Relaxed point defects in NaSr5Mn6O18 (P63)

Each is one defect in a periodic cell, named by the atoms that it adds and removes. Nearby atoms may have rearranged, and its site needn't be the most stable one. Unless it was free, the lattice is the bulk crystal's, which may come from another functional.

One O vacancy (Mn12Na2O35Sr10), relaxed in r2SCAN:
59
Lattice="0 0 -9.0443 -4.6959 -8.1336 0 -4.6959 8.1336 0" pbc="T T T"
O -4.857 -5.479 -8.937
O -4.851 0.045 -8.937
O -4.901 5.424 -8.796
Mn -3.274 5.426 -8.124
Mn -3.245 -5.4 -8.02
Mn -3.233 -0.043 -8.026
O -1.719 -0.065 -6.867
O -6.436 2.759 -6.886
Sr -1.761 -2.724 -6.765
O -3.827 1.229 -6.762
Sr -1.583 2.584 -6.77
O -3.573 4.216 -6.754
O -3.855 -6.656 -6.707
O -3.906 -4.187 -6.699
O -8.271 -1.487 -6.75
O -3.915 -1.228 -6.685
Sr -6.221 0.165 -6.745
Mn -3.099 0.023 -5.516
Mn -7.764 2.725 -5.511
Mn -3.124 5.407 -5.43
O -6.799 -4.005 -4.615
O -6.812 -1.388 -4.624
O -2.163 1.344 -4.577
O -2.235 -1.352 -4.523
Sr -9.328 0.039 -4.483
O -6.946 1.35 -4.546
O -6.922 4.089 -4.54
O -4.552 -5.425 -4.385
O -4.559 0.047 -4.395
O -4.557 5.508 -4.437
Sr -4.583 -2.699 -4.336
Na -4.74 2.646 -4.114
Mn -6.203 -5.424 -3.511
Mn -6.182 0.024 -3.504
Mn -6.195 5.413 -3.482
O -7.689 -0.049 -2.357
O -2.988 2.739 -2.354
Sr -7.763 -2.729 -2.262
O -2.974 -2.727 -2.337
O -5.539 -4.185 -2.217
O -5.518 -1.227 -2.231
Sr -3.126 0.04 -2.248
O -5.578 1.24 -2.18
O -0.863 1.474 -2.211
Sr -7.811 2.682 -2.238
O -5.527 4.199 -2.176
O -5.543 6.652 -2.171
Mn -1.675 -2.719 -0.994
Mn -6.319 -0.026 -1
Mn -1.624 2.723 -1.006
Na -4.666 -2.711 -0.462
O -2.496 -4.092 -0.061
O -7.168 -1.405 -0.055
O -2.513 -1.376 -0.051
O -2.492 1.34 -0.053
Sr -0.095 0.024 -0.032
O -7.213 1.326 -0.028
Sr -4.789 2.675 -0.006
O -2.499 4.077 -0.036
